Relaxed crystal structures

KMnF3 (I4/mcm), relaxed in r2SCAN+U:
{"group": "I4/mcm", "cell": {"a": 5.889, "c": 8.447}, "sites": [["K", "4b", 0, 0.5, 0.25], ["Mn", "4c", 0, 0, 0], ["F", "4a", 0, 0, 0.25], ["F", "8h", 0.2125, 0.7125, 0]]}

Mn2MoF7 (P-1), relaxed in r2SCAN+U:
{"group": "P-1", "cell": {"a": 4.943, "b": 5.016, "c": 6.042, "alpha": 110.97, "beta": 106.64, "gamma": 90.74}, "sites": [["Mn", "2i", 0.3963, 0.3674, 0.6924], ["Mo", "1a", 0, 0, 0], ["F", "1f", 0.5, 0, 0.5], ["F", "2i", 0.0849, 0.1658, 0.7621], ["F", "2i", 0.2485, 0.364, 0.3052], ["F", "2i", 0.3276, 0.7349, 0.9743]]}

Mn2WF7 (C2/m), relaxed in r2SCAN+U:
{"group": "C2/m", "cell": {"a": 8.965, "b": 6.664, "c": 5.501, "beta": 108.96}, "sites": [["Mn", "4i", 0.2995, 0, 0.5816], ["W", "2a", 0, 0, 0], ["F", "2d", 0, 0.5, 0.5], ["F", "4i", 0.1629, 0, 0.8109], ["F", "8j", 0.1437, 0.1929, 0.2782]]}

Mn2WF7 (C2/m), relaxed in r2SCAN+U:
{"group": "C2/m", "cell": {"a": 11.374, "b": 4.137, "c": 6.665, "beta": 86.13}, "sites": [["W", "2a", 0, 0, 0], ["Mn", "4i", 0.1493, 0, 0.4186], ["F", "2b", 0, 0.5, 0], ["F", "4i", 0.9652, 0, 0.3141], ["F", "4i", 0.1644, 0, 0.1124], ["F", "4i", 0.3193, 0, 0.5395]]}

Mn2WF7 (P-1), relaxed in r2SCAN+U:
{"group": "P-1", "cell": {"a": 4.87, "b": 5.093, "c": 6.027, "alpha": 111.19, "beta": 106.13, "gamma": 90.79}, "sites": [["Mn", "2i", 0.4003, 0.3656, 0.6932], ["W", "1a", 0, 0, 0], ["F", "1f", 0.5, 0, 0.5], ["F", "2i", 0.0799, 0.1778, 0.7661], ["F", "2i", 0.2457, 0.3631, 0.3072], ["F", "2i", 0.3291, 0.734, 0.974]]}

Mn2TcF6 (P-31m), relaxed in r2SCAN+U:
{"group": "P-31m", "cell": {"a": 5.545, "c": 4.779}, "sites": [["Tc", "1a", 0, 0, 0], ["Mn", "2d", "1/3", "2/3", 0.5], ["F", "6k", 0.3472, 0, 0.2698]]}
